Relaxed surfaces of KOHfN5Ti2Sr2 (P4/nmm)

Miller indices refer to the conventional cell with roughly a = 3.9 Å, c = 23.6 Å. A slab's termination, or an adsorbate's site, needn't be the most stable one. Unless it was free, the lattice is the bulk crystal's, which may come from another functional.

A (001) slab (2 Hf, 2 K, 10 N, 2 O, 4 Sr and 4 Ti atoms), relaxed in r2SCAN:
24
Lattice="3.9207 0 0 0 3.9207 0 0 0 37.2563" pbc="T T F"
K 0.98 0.98 7.784
O 2.941 2.941 8.256
Hf 2.941 2.941 10.178
N 2.941 0.98 11.01
N 0.98 2.941 11.01
Ti 0.98 0.98 11.64
N 0.98 0.98 13.459
Sr 2.941 2.941 13.554
Sr 0.98 0.98 16.048
N 2.941 2.941 16.149
Ti 2.941 2.941 17.968
N 2.941 0.98 18.628
N 0.98 2.941 18.628
Ti 0.98 0.98 19.288
N 0.98 0.98 21.108
Sr 2.941 2.941 21.208
Sr 0.98 0.98 23.702
N 2.941 2.941 23.798
Ti 2.941 2.941 25.616
N 2.941 0.98 26.246
N 0.98 2.941 26.246
Hf 0.98 0.98 27.079
O 0.98 0.98 29
K 2.941 2.941 29.472

A (100) slab (6 Hf, 6 K, 30 N, 6 O, 12 Sr and 12 Ti atoms), relaxed in r2SCAN:
72
Lattice="3.9207 0 0 0 23.9189 0 0 0 25.3618" pbc="T T F"
N 2.941 19.614 7.636
K 0.98 1.059 7.712
N 2.941 4.538 7.727
Ti 0.98 5.19 7.843
N 2.941 12.069 7.828
Hf 0.98 20.477 7.795
Sr 0.98 9.387 7.97
Ti 0.98 12.794 7.965
Sr 0.98 16.995 7.978
O 0.98 22.355 7.994
N 0.98 6.948 8.122
N 0.98 14.557 8.2
O 2.941 1.642 9.486
Hf 2.941 3.581 9.589
N 0.98 4.433 9.713
N 2.941 9.533 9.679
Ti 2.941 11.373 9.722
N 2.941 17.211 9.678
Ti 2.941 19.039 9.683
N 0.98 19.69 9.67
Sr 2.941 6.899 9.753
N 0.98 12.022 9.778
K 2.941 22.848 9.751
Sr 2.941 14.59 9.856
K 0.98 1.149 11.608
N 2.941 19.628 11.646
N 2.941 4.266 11.693
Ti 0.98 4.93 11.694
Sr 0.98 9.358 11.689
N 2.941 12.027 11.708
Hf 0.98 20.465 11.715
N 0.98 6.742 11.796
Ti 0.98 12.65 11.754
N 0.98 14.47 11.837
Sr 0.98 17.081 11.755
O 0.98 22.378 11.781
N 2.941 9.448 13.525
O 2.941 1.541 13.581
Hf 2.941 3.454 13.646
Sr 2.941 6.838 13.607
Ti 2.941 11.269 13.608
N 2.941 17.177 13.566
N 0.98 4.291 13.716
N 0.98 11.892 13.653
Sr 2.941 14.56 13.673
Ti 2.941 18.989 13.668
N 0.98 19.653 13.669
K 2.941 22.77 13.754
Sr 0.98 9.329 15.505
K 0.98 1.071 15.611
N 2.941 11.897 15.584
Ti 0.98 12.546 15.64
Sr 0.98 17.02 15.609
N 2.941 19.486 15.649
N 2.941 4.229 15.692
Ti 0.98 4.88 15.678
N 0.98 6.708 15.683
N 0.98 14.386 15.683
Hf 0.98 20.338 15.773
O 0.98 22.277 15.876
N 2.941 9.362 17.162
N 2.941 16.971 17.24
O 2.941 1.564 17.368
Sr 2.941 6.923 17.384
Ti 2.941 11.125 17.397
Sr 2.941 14.532 17.392
N 0.98 11.85 17.533
Ti 2.941 18.729 17.519
Hf 2.941 3.442 17.567
N 0.98 19.381 17.635
N 0.98 4.305 17.726
K 2.941 22.86 17.65

A (113) slab (8 Hf, 8 K, 40 N, 8 O, 16 Sr and 16 Ti atoms), relaxed in r2SCAN:
96
Lattice="5.5448 0 0 2.7724 25.3237 0 0 0 25.7232" pbc="T T F"
Hf 5.545 17.651 7.949
Ti 5.545 1.519 8.063
Ti 2.772 9.579 8.139
O 5.545 19.505 8.421
N 5.545 3.279 8.528
N 2.772 11.356 8.561
Sr 2.772 3.278 8.702
Sr 5.545 11.379 8.749
K 2.772 20.106 8.671
N 4.189 16.702 8.936
N 6.9 16.702 8.936
N 1.361 0.664 8.96
N 4.183 0.664 8.96
N 1.413 8.748 9.058
N 4.132 8.748 9.058
K 5.545 22.263 9.162
Sr 5.545 5.695 9.365
Sr 2.772 13.796 9.388
O 2.772 22.732 9.366
N 2.772 5.749 9.522
N 5.545 13.819 9.57
Ti 5.545 15.574 10.048
Hf 2.772 24.573 9.952
Ti 2.772 7.486 10.069
Ti 2.772 0.631 10.42
Ti 5.545 8.774 10.514
Hf 2.772 17.015 10.456
N 2.772 2.328 11.097
O 2.772 18.843 11.063
Sr 5.545 2.406 11.169
N 5.545 10.477 11.172
Sr 2.772 10.553 11.216
K 5.545 19.21 11.227
N 4.158 24.848 11.516
N 6.931 24.848 11.516
N 1.388 7.648 11.564
N 4.157 7.648 11.564
N 4.155 15.778 11.554
N 6.934 15.778 11.554
K 2.772 21.405 11.879
O 5.545 21.809 11.936
Sr 2.772 4.779 11.976
N 5.545 4.878 11.979
Sr 5.545 12.926 12.04
N 2.772 13.033 12.03
Ti 5.545 6.585 12.615
Ti 2.772 14.747 12.646
Hf 5.545 23.626 12.568
Ti 2.772 7.812 13.108
Ti 2.772 24.974 13.077
Hf 5.545 16.095 13.155
N 5.545 1.364 13.694
Sr 2.772 1.471 13.683
N 2.772 9.519 13.744
Sr 5.545 9.619 13.747
O 5.545 17.912 13.787
K 2.772 18.315 13.844
N 1.385 6.749 14.159
N 4.16 6.749 14.159
N 4.158 14.873 14.207
N 6.931 14.873 14.207
N 4.155 23.943 14.169
N 6.934 23.943 14.169
Sr 5.545 3.845 14.507
K 5.545 20.511 14.497
N 2.772 3.92 14.551
Sr 2.772 11.991 14.554
N 5.545 12.069 14.626
O 2.772 20.878 14.66
Ti 2.772 5.623 15.21
Ti 5.545 13.766 15.304
Hf 2.772 22.705 15.267
Ti 5.545 6.912 15.655
Ti 5.545 24.147 15.675
Hf 2.772 15.148 15.771
N 2.772 0.579 16.153
N 5.545 8.648 16.201
Sr 5.545 0.602 16.335
Sr 2.772 8.702 16.358
O 2.772 16.989 16.358
K 5.545 17.458 16.561
N 1.359 5.649 16.665
N 4.185 5.649 16.665
N 4.134 13.733 16.764
N 6.956 13.733 16.764
N 4.189 23.019 16.787
N 6.9 23.019 16.787
Sr 2.772 3.019 16.974
Sr 5.545 11.12 17.021
K 2.772 19.615 17.052
N 5.545 3.041 17.162
N 2.772 11.118 17.195
O 5.545 20.216 17.302
Ti 5.545 4.818 17.584
Ti 2.772 12.879 17.66
Hf 5.545 22.07 17.774

A (112) slab (8 Hf, 8 K, 40 N, 8 O, 16 Sr and 16 Ti atoms), relaxed in r2SCAN:
96
Lattice="5.5448 0 0 0 24.5532 0 0 0 26.8165" pbc="T T F"
Ti 0.105 3.855 7.947
N 0.126 5.644 8.229
N 4.286 10.829 8.299
Sr 2.883 5.647 8.391
Hf 2.829 19.374 8.695
Sr 0.097 8.132 8.784
N 1.46 3.089 8.933
N 4.278 3.139 8.951
N 2.955 8.115 9.028
O 2.901 21.263 8.978
K 0.079 21.86 9.168
Ti 3.009 9.914 9.323
K 2.853 24.039 9.49
Ti 5.402 11.42 9.678
O 0.08 24.489 9.667
N 4.148 18.455 9.767
N 1.443 18.634 9.803
Sr 2.725 13.314 10.036
Hf 0.08 1.821 10.072
N 5.425 13.209 10.131
Ti 2.853 3.234 10.402
N 1.417 10.438 10.529
Sr 5.481 15.707 10.539
N 2.705 15.746 10.704
N 2.847 4.991 10.912
Sr 0.077 5.078 10.935
N 4.183 10.405 10.865
Ti 2.741 17.541 11.002
Hf 5.524 19.002 11.261
Sr 2.84 7.484 11.522
N 0.06 7.664 11.504
N 4.227 2.24 11.597
N 1.45 2.276 11.606
O 5.516 20.875 11.691
K 2.765 21.244 11.81
Ti 0.041 9.42 11.93
Ti 2.747 10.756 12.222
K 0.034 23.459 12.296
O 2.813 23.853 12.332
N 1.337 17.87 12.478
N 4.115 17.896 12.484
N 2.732 12.522 12.611
Sr 5.489 12.701 12.686
Hf 2.825 1.166 12.779
Ti 0.057 2.558 13.136
Sr 2.712 15.114 13.24
N 5.487 15.21 13.27
N 4.156 9.747 13.449
N 1.388 9.798 13.368
N 0.058 4.335 13.547
Sr 2.833 4.431 13.577
Ti 5.488 16.986 13.681
Hf 2.72 18.379 14.038
Sr 0.055 6.844 14.131
N 2.813 7.022 14.206
N 1.429 1.649 14.333
N 4.208 1.675 14.338
O 2.732 20.245 14.485
K 5.511 20.639 14.521
Ti 2.798 8.789 14.595
Ti 5.504 10.124 14.886
K 2.78 22.854 15.007
O 0.029 23.223 15.125
N 1.318 17.304 15.219
N 4.094 17.268 15.21
N 5.485 11.88 15.313
Sr 2.705 12.061 15.295
Hf 0.021 0.543 15.555
Ti 2.804 2.004 15.815
Sr 5.467 14.466 15.882
N 2.697 14.554 15.905
N 1.362 9.139 15.952
N 2.84 3.798 16.112
Sr 0.064 3.837 16.278
N 4.127 9.107 16.288
Ti 2.692 16.31 16.414
N 0.119 6.336 16.685
Hf 5.464 17.724 16.745
Sr 2.82 6.231 16.781
N 4.102 0.911 17.013
N 1.397 1.09 17.05
Ti 0.143 8.124 17.138
O 5.465 19.609 17.15
K 2.692 20.058 17.326
Ti 2.536 9.631 17.494
K 5.466 22.238 17.649
N 2.59 11.43 17.789
O 2.644 22.835 17.839
N 1.267 16.406 17.866
N 4.084 16.456 17.883
Sr 5.448 11.413 18.033
Hf 2.715 0.17 18.121
Sr 2.662 13.897 18.425
N 1.258 8.716 18.517
N 5.419 13.901 18.587
Ti 5.44 15.69 18.869

A (110) slab (8 Hf, 8 K, 40 N, 8 O, 16 Sr and 16 Ti atoms), relaxed in r2SCAN:
96
Lattice="5.5448 0 0 0 23.9189 0 0 0 26.6495" pbc="T T F"
N 1.516 4.572 8.017
N 4.379 19.347 8.016
N 1.456 11.98 8.098
K 5.4 1.089 8.968
K 2.664 22.833 8.974
Sr 2.763 6.896 9.125
Sr 0.108 17.025 9.139
O 2.541 1.49 9.206
Hf 2.588 3.42 9.239
Ti 0.165 5.064 9.21
Sr 0.008 9.342 9.188
Sr 2.883 14.569 9.187
Ti 3.033 18.85 9.208
Hf 5.441 20.502 9.24
O 5.372 22.432 9.209
Ti 2.649 11.205 9.307
Ti 0.236 12.716 9.305
N 0.066 6.86 9.395
N 2.698 9.383 9.371
N 0.2 14.535 9.385
N 2.957 17.053 9.398
N 4.13 4.285 10.356
N 4.2 11.982 10.384
N 1.438 19.619 10.35
N 1.341 4.23 10.64
N 4.195 19.697 10.642
N 1.425 11.923 10.699
K 2.644 1.062 11.911
O 5.411 1.555 11.942
Hf 5.427 3.459 11.916
N 2.718 6.731 11.942
N 0.026 17.186 11.944
Hf 2.724 20.457 11.913
O 2.689 22.36 11.937
K 5.452 22.855 11.914
Ti 2.706 4.934 11.954
Sr 5.501 6.892 11.954
Sr 2.739 9.312 11.951
N 5.523 9.478 11.952
Ti 5.539 11.283 11.957
Ti 2.822 12.634 11.962
N 2.827 14.439 11.953
Sr 0.054 14.604 11.955
Sr 2.81 17.023 11.954
Ti 0.009 18.983 11.955
N 4.064 4.308 13.295
N 4.179 11.963 13.282
N 1.365 19.609 13.296
N 1.292 4.308 13.355
N 1.407 11.963 13.367
N 4.137 19.609 13.354
K 5.417 1.062 14.738
O 2.639 1.555 14.708
Hf 2.654 3.459 14.733
Ti 5.478 4.934 14.696
N 5.49 6.731 14.708
Sr 2.728 6.892 14.695
Sr 5.512 9.312 14.699
N 2.75 9.478 14.698
Ti 2.767 11.283 14.693
Ti 0.05 12.634 14.688
N 0.055 14.439 14.697
Sr 2.827 14.604 14.695
Sr 0.038 17.023 14.696
N 2.798 17.186 14.706
Ti 2.782 18.983 14.694
Hf 5.496 20.457 14.737
O 5.461 22.36 14.713
K 2.679 22.855 14.736
N 4.113 4.23 16.009
N 4.198 11.923 15.95
N 1.422 19.697 16.008
N 1.357 4.285 16.294
N 1.427 11.982 16.265
N 4.211 19.619 16.299
N 2.838 6.86 17.254
N 5.471 9.383 17.279
Ti 5.421 11.205 17.343
Ti 3.008 12.716 17.345
N 2.972 14.535 17.264
N 0.185 17.053 17.251
O 5.314 1.49 17.444
Hf 5.361 3.42 17.411
Ti 2.937 5.064 17.44
Ti 0.261 18.85 17.441
Hf 2.669 20.502 17.41
O 2.6 22.432 17.441
Sr 5.535 6.896 17.525
Sr 2.781 9.342 17.462
Sr 0.111 14.569 17.463
Sr 2.881 17.025 17.511
K 2.627 1.089 17.681
K 5.436 22.833 17.675
N 4.288 4.572 18.633
N 4.228 11.98 18.551
N 1.607 19.347 18.633

A (213) slab (12 Hf, 12 K, 60 N, 12 O, 24 Sr and 24 Ti atoms), relaxed in r2SCAN:
144
Lattice="8.767 0 0 -1.7534 24.4905 0 0 0 25.584" pbc="T T F"
K 1.211 2.078 7.857
Sr 3.056 18.392 8.032
Sr 6.54 10.589 8.062
Hf 3.725 4.834 8.246
N 7.753 5.183 8.215
Ti 5.566 20.475 8.322
N 0.964 20.692 8.261
Ti 0.294 12.672 8.419
N 4.432 12.905 8.372
O -0.131 24.055 8.394
O 3.704 2.969 8.546
N 6.729 8.218 8.643
N 3.317 15.999 8.624
N 0.354 10.894 8.683
N 5.645 18.721 8.669
Hf -0.298 22.178 8.813
N 2.077 5.597 8.887
Ti 6.566 6.39 8.933
N 3.944 21.052 8.917
N 7.431 13.233 9.03
Ti 3.176 14.199 8.969
K 4.01 0.28 9.08
Sr 0.406 8.351 9.227
Sr 5.735 16.209 9.275
K 6.457 2.65 9.459
Sr 2.972 10.953 9.607
Sr -0.486 18.812 9.559
N 6.636 21.458 9.564
N 4.764 5.709 9.691
N 1.385 13.548 9.7
Hf 0.261 4.983 9.798
Ti 2.116 20.791 9.811
Ti 5.592 12.932 9.914
O 4.732 24.38 10.058
O 0.304 3.104 10.242
N 2.916 8.436 10.246
N -0.506 16.293 10.198
N 5.625 11.172 10.442
N 2.156 19.039 10.375
Hf 4.788 22.503 10.397
Ti 2.938 6.661 10.498
Ti -0.486 14.521 10.512
N 7.349 6.134 10.722
N 0.434 21.878 10.663
K 0.399 0.495 10.793
N 3.914 13.978 10.761
Sr 5.611 8.681 10.948
Sr 2.157 16.545 10.923
K 2.951 2.912 11.253
Sr -0.51 11.293 11.284
Sr 4.772 19.193 11.262
N 1.229 6.183 11.472
N 6.564 14.123 11.483
N 3.088 21.916 11.45
Ti -1.272 21.312 11.638
Hf 5.63 5.386 11.7
Ti 2.187 13.39 11.695
O 3.127 0.309 11.842
N -0.445 8.767 11.891
N 4.866 16.676 11.869
O 5.64 3.509 12.045
N -1.288 19.536 11.971
N 2.186 11.616 12.054
Ti -0.455 6.984 12.247
Ti 4.859 14.892 12.245
N 5.771 22.171 12.227
Hf 1.388 22.919 12.208
N 3.897 6.427 12.312
N 0.463 14.256 12.275
K 5.729 0.899 12.582
Sr 7.465 16.972 12.619
Sr 2.148 9.059 12.67
Sr 1.359 19.574 12.914
K 8.298 3.243 13.002
Sr 4.809 11.661 12.965
Ti 7.415 13.741 13.339
N 3.044 14.377 13.309
Ti 3.962 21.649 13.337
N -0.39 22.206 13.272
Hf 2.118 5.714 13.376
N 6.503 6.462 13.357
O 8.387 0.633 13.539
N 1.321 17.017 13.53
N 4.795 9.097 13.613
O 2.134 3.833 13.742
N 7.407 11.957 13.715
N 3.951 19.866 13.693
Ti 4.779 7.321 13.946
Ti 1.319 15.243 13.889
Hf 6.644 23.247 13.884
N 0.419 6.717 14.134
N 5.71 14.51 14.101
N 2.277 22.45 14.112
K 2.309 1.231 14.331
Sr 7.502 9.44 14.322
Sr 4.016 17.341 14.3
Sr 6.663 19.952 14.636
Sr 1.35 12.089 14.661
K 4.861 3.647 14.791
N -0.407 14.655 14.823
N 3.073 6.755 14.921
N 4.925 22.5 14.862
Ti 3.993 14.112 15.072
N 6.649 17.461 15.142
Ti 0.569 21.972 15.086
Hf 7.486 6.13 15.187
N 1.351 9.595 15.209
O 4.956 1.038 15.342
N 0.59 20.198 15.338
N 4.013 12.341 15.386
O 7.542 4.253 15.526
Ti 6.682 15.701 15.67
Ti 1.39 7.842 15.773
Hf 3.246 23.65 15.786
N 2.122 15.085 15.883
N -1.257 22.924 15.893
N 5.638 7.175 16.02
Sr 3.992 9.822 16.025
Sr 0.535 17.68 15.977
K 7.57 1.492 16.125
Sr 6.539 12.424 16.309
Sr 3.101 20.282 16.357
K 1.251 3.863 16.504
Ti 0.33 14.434 16.615
N 4.843 15.4 16.554
N -0.437 7.581 16.667
Ti 5.708 22.243 16.651
N 1.43 23.036 16.697
Hf 3.805 6.455 16.771
N 6.629 9.912 16.915
N 3.153 17.739 16.901
N 5.544 20.415 16.941
O 1.557 1.173 17.038
N 0.19 12.634 16.96
O 3.638 4.579 17.19
N -0.926 15.728 17.212
Ti 3.213 15.961 17.165
N 2.543 7.941 17.323
Ti 6.708 8.159 17.262
Hf -0.218 23.799 17.338
N 4.521 23.451 17.369
Sr 5.734 18.044 17.522
Sr 0.451 10.242 17.552
K 4.049 2.065 17.727

A (103) slab (6 Hf, 6 K, 30 N, 6 O, 12 Sr and 12 Ti atoms), relaxed in r2SCAN:
72
Lattice="3.9207 0 0 0 26.6545 0 0 0 25.5994" pbc="T T F"
Sr 0.98 4.018 8.144
K 0.98 21.696 8.068
Sr 0.98 12.51 8.215
N 0.98 17.875 8.247
N 0.98 1.05 8.296
N 0.98 9.573 8.452
Hf 2.941 18.476 8.644
Ti 2.941 1.375 8.718
Ti 2.941 9.876 8.847
O 0.98 24.082 9.145
O 2.941 20.338 9.249
N 0.98 6.194 9.304
N 0.98 14.7 9.327
N 2.941 3.111 9.413
N 2.941 11.633 9.523
Hf 0.98 25.896 9.705
Ti 0.98 7.898 9.829
Ti 0.98 16.435 9.761
N 2.941 0.042 10.081
N 2.941 8.546 10.2
N 2.941 17.118 10.154
K 2.941 22.886 10.595
Sr 2.941 5.414 10.779
Sr 2.941 13.987 10.816
Sr 0.98 2.265 11.35
Sr 0.98 10.843 11.407
K 0.98 19.942 11.377
N 0.98 25.805 11.833
N 0.98 7.735 11.928
N 0.98 16.219 11.933
Ti 2.941 8.294 12.244
Ti 2.941 26.355 12.179
Hf 2.941 16.992 12.268
N 0.98 4.6 12.582
O 0.98 22.445 12.562
N 0.98 13.18 12.68
N 2.941 1.363 12.92
N 2.941 9.943 13.018
O 2.941 18.752 13.037
Hf 0.98 24.206 13.331
Ti 0.98 6.249 13.355
Ti 0.98 14.843 13.421
N 2.941 6.808 13.672
N 2.941 24.979 13.666
N 2.941 15.393 13.767
Sr 2.941 3.701 14.192
Sr 2.941 12.278 14.249
K 2.941 21.256 14.223
Sr 0.98 0.556 14.783
Sr 0.98 9.129 14.82
K 0.98 18.312 15.004
N 0.98 5.998 15.4
N 0.98 24.08 15.446
N 0.98 14.502 15.519
Ti 2.941 6.645 15.77
Ti 2.941 24.763 15.838
Hf 2.941 15.302 15.894
N 0.98 2.911 16.077
N 0.98 11.432 16.187
N 2.941 8.349 16.296
N 2.941 26.498 16.272
O 0.98 20.86 16.351
O 2.941 17.116 16.454
Ti 0.98 4.667 16.752
Ti 0.98 13.169 16.882
Hf 0.98 22.722 16.955
N 2.941 4.97 17.147
N 2.941 13.493 17.304
Sr 2.941 2.034 17.385
N 2.941 23.323 17.353
Sr 2.941 10.526 17.455
K 2.941 19.502 17.532
